Relaxed structures: Bi(0001) on PbF2(111) (fluorite structure)

The metal film is strained to fit the substrate, and the learned potential PET-MAD placed it. DFT then relaxed the substrate's upper half and the film's two nearest planes, with the rest of the film rigid.

The substrate's slab alone (54 F and 27 Pb atoms), relaxed in r2SCAN+rVV10:
81
Lattice="12.4961 0 0 6.248 10.8219 0 0 0 31.7217" pbc="T T F"
F 4.164 2.404 5.5
F 8.329 2.404 5.5
F 12.495 2.404 5.5
F 6.246 6.011 5.5
F 10.412 6.011 5.5
F 14.577 6.011 5.5
F 8.329 9.618 5.5
F 12.495 9.618 5.5
F 16.66 9.618 5.5
Pb 2.078 1.2 6.155
Pb 6.244 1.2 6.155
Pb 10.409 1.2 6.155
Pb 4.161 4.807 6.155
Pb 8.326 4.807 6.155
Pb 12.492 4.807 6.155
Pb 6.244 8.414 6.155
Pb 10.409 8.414 6.155
Pb 14.575 8.414 6.155
F 2.081 3.606 7.05
F 6.247 3.606 7.05
F 10.412 3.606 7.05
F 4.164 7.213 7.05
F 8.329 7.213 7.05
F 12.495 7.213 7.05
F 6.247 10.821 7.05
F 10.412 10.821 7.05
F 14.577 10.821 7.05
F 2.081 1.201 8.611
F 6.246 1.201 8.611
F 10.411 1.201 8.611
F 4.163 4.808 8.611
F 8.329 4.808 8.611
F 12.494 4.808 8.611
F 6.246 8.415 8.611
F 10.411 8.415 8.611
F 14.577 8.415 8.611
Pb 0 0 9.525
Pb 4.165 0 9.525
Pb 8.331 0 9.525
Pb 2.083 3.607 9.525
Pb 6.248 3.607 9.525
Pb 10.413 3.607 9.525
Pb 4.165 7.215 9.525
Pb 8.331 7.215 9.525
Pb 12.496 7.215 9.525
F 4.163 2.404 10.414
F 8.326 2.399 10.44
F 12.495 2.403 10.416
F 6.244 6.017 10.44
F 10.418 6.011 10.44
F 14.581 6.016 10.438
F 8.329 9.62 10.416
F 12.499 9.614 10.437
F 16.654 9.618 10.44
F 4.17 0.006 12.004
F 6.237 3.617 12.002
F 10.41 3.594 12.002
F 14.57 3.605 12.004
F 8.342 7.22 12.001
F 12.503 7.213 12.007
F 16.659 7.221 12.008
F 6.252 10.816 12.004
F 14.574 10.82 12.008
Pb 4.162 2.402 12.898
Pb 8.333 2.399 12.894
Pb 12.501 2.404 12.898
Pb 6.24 6.014 12.892
Pb 10.418 6.019 12.892
Pb 14.579 6.016 12.903
Pb 8.329 9.625 12.898
Pb 12.499 9.62 12.903
Pb 16.66 9.619 12.903
F 8.329 4.816 13.496
F 2.083 1.201 13.593
F 6.226 1.215 13.559
F 10.394 1.195 13.553
F 4.164 4.827 13.555
F 12.495 4.781 13.554
F 6.271 8.434 13.552
F 10.433 8.408 13.551
F 14.58 8.416 13.56

The substrate's slab alone (54 F and 27 Pb atoms), relaxed in r2SCAN+rVV10:
81
Lattice="12.4961 0 0 6.248 10.8219 0 0 0 31.7217" pbc="T T F"
F 4.164 2.404 5.5
F 8.329 2.404 5.5
F 12.495 2.404 5.5
F 6.246 6.011 5.5
F 10.412 6.011 5.5
F 14.577 6.011 5.5
F 8.329 9.618 5.5
F 12.495 9.618 5.5
F 16.66 9.618 5.5
Pb 2.078 1.2 6.155
Pb 6.244 1.2 6.155
Pb 10.409 1.2 6.155
Pb 4.161 4.807 6.155
Pb 8.326 4.807 6.155
Pb 12.492 4.807 6.155
Pb 6.244 8.414 6.155
Pb 10.409 8.414 6.155
Pb 14.575 8.414 6.155
F 2.081 3.606 7.05
F 6.247 3.606 7.05
F 10.412 3.606 7.05
F 4.164 7.213 7.05
F 8.329 7.213 7.05
F 12.495 7.213 7.05
F 6.247 10.821 7.05
F 10.412 10.821 7.05
F 14.577 10.821 7.05
F 2.081 1.201 8.611
F 6.246 1.201 8.611
F 10.411 1.201 8.611
F 4.163 4.808 8.611
F 8.329 4.808 8.611
F 12.494 4.808 8.611
F 6.246 8.415 8.611
F 10.411 8.415 8.611
F 14.577 8.415 8.611
Pb 0 0 9.525
Pb 4.165 0 9.525
Pb 8.331 0 9.525
Pb 2.083 3.607 9.525
Pb 6.248 3.607 9.525
Pb 10.413 3.607 9.525
Pb 4.165 7.215 9.525
Pb 8.331 7.215 9.525
Pb 12.496 7.215 9.525
F 4.163 2.403 10.438
F 8.329 2.403 10.438
F 12.494 2.403 10.438
F 6.246 6.011 10.438
F 10.411 6.011 10.438
F 14.577 6.011 10.438
F 8.329 9.618 10.438
F 12.494 9.618 10.438
F 16.659 9.618 10.438
F 2.08 3.604 11.998
F 6.245 3.604 11.998
F 10.411 3.604 11.998
F 4.163 7.212 11.998
F 8.328 7.212 11.998
F 12.493 7.212 11.998
F 6.245 10.819 11.998
F 10.411 10.819 11.998
F 14.576 10.819 11.998
Pb 4.162 2.403 12.892
Pb 8.327 2.403 12.892
Pb 12.492 2.403 12.892
Pb 6.244 6.01 12.892
Pb 10.409 6.01 12.892
Pb 14.575 6.01 12.892
Pb 8.327 9.618 12.892
Pb 12.492 9.618 12.892
Pb 16.658 9.618 12.892
F 2.079 1.199 13.55
F 6.245 1.199 13.55
F 10.41 1.199 13.55
F 4.162 4.806 13.55
F 8.327 4.806 13.55
F 12.493 4.806 13.55
F 6.245 8.414 13.55
F 10.41 8.414 13.55
F 14.575 8.414 13.55

The strained film alone (42 Bi atoms), relaxed in r2SCAN+rVV10:
42
Lattice="12.4961 0 0 6.248 10.8219 0 0 0 31.7217" pbc="T T F"
Bi 7.465 0.091 15.985
Bi 11.928 1.637 15.985
Bi 3.895 3.183 15.985
Bi 8.358 4.729 15.985
Bi 12.821 6.275 15.985
Bi 4.787 7.821 15.985
Bi 9.25 9.367 15.985
Bi 4.787 0.607 17.516
Bi 9.25 2.153 17.516
Bi 13.713 3.699 17.516
Bi 5.679 5.245 17.516
Bi 10.142 6.791 17.516
Bi 14.605 8.337 17.516
Bi 6.572 9.883 17.516
Bi 2.107 1.117 19.86
Bi 6.57 2.663 19.86
Bi 11.033 4.209 19.86
Bi 15.496 5.755 19.86
Bi 7.463 7.301 19.86
Bi 11.925 8.847 19.86
Bi 16.388 10.393 19.86
Bi 7.463 0.086 21.473
Bi 11.925 1.632 21.473
Bi 3.892 3.178 21.473
Bi 8.355 4.724 21.473
Bi 12.818 6.27 21.473
Bi 4.785 7.816 21.473
Bi 9.248 9.362 21.473
Bi 4.785 0.602 23.871
Bi 9.248 2.148 23.871
Bi 13.711 3.694 23.871
Bi 5.677 5.239 23.871
Bi 10.14 6.785 23.871
Bi 14.603 8.332 23.871
Bi 6.57 9.877 23.871
Bi 2.107 1.117 25.484
Bi 6.57 2.663 25.484
Bi 11.033 4.209 25.484
Bi 15.496 5.755 25.484
Bi 7.463 7.301 25.484
Bi 11.925 8.847 25.484
Bi 16.388 10.393 25.484
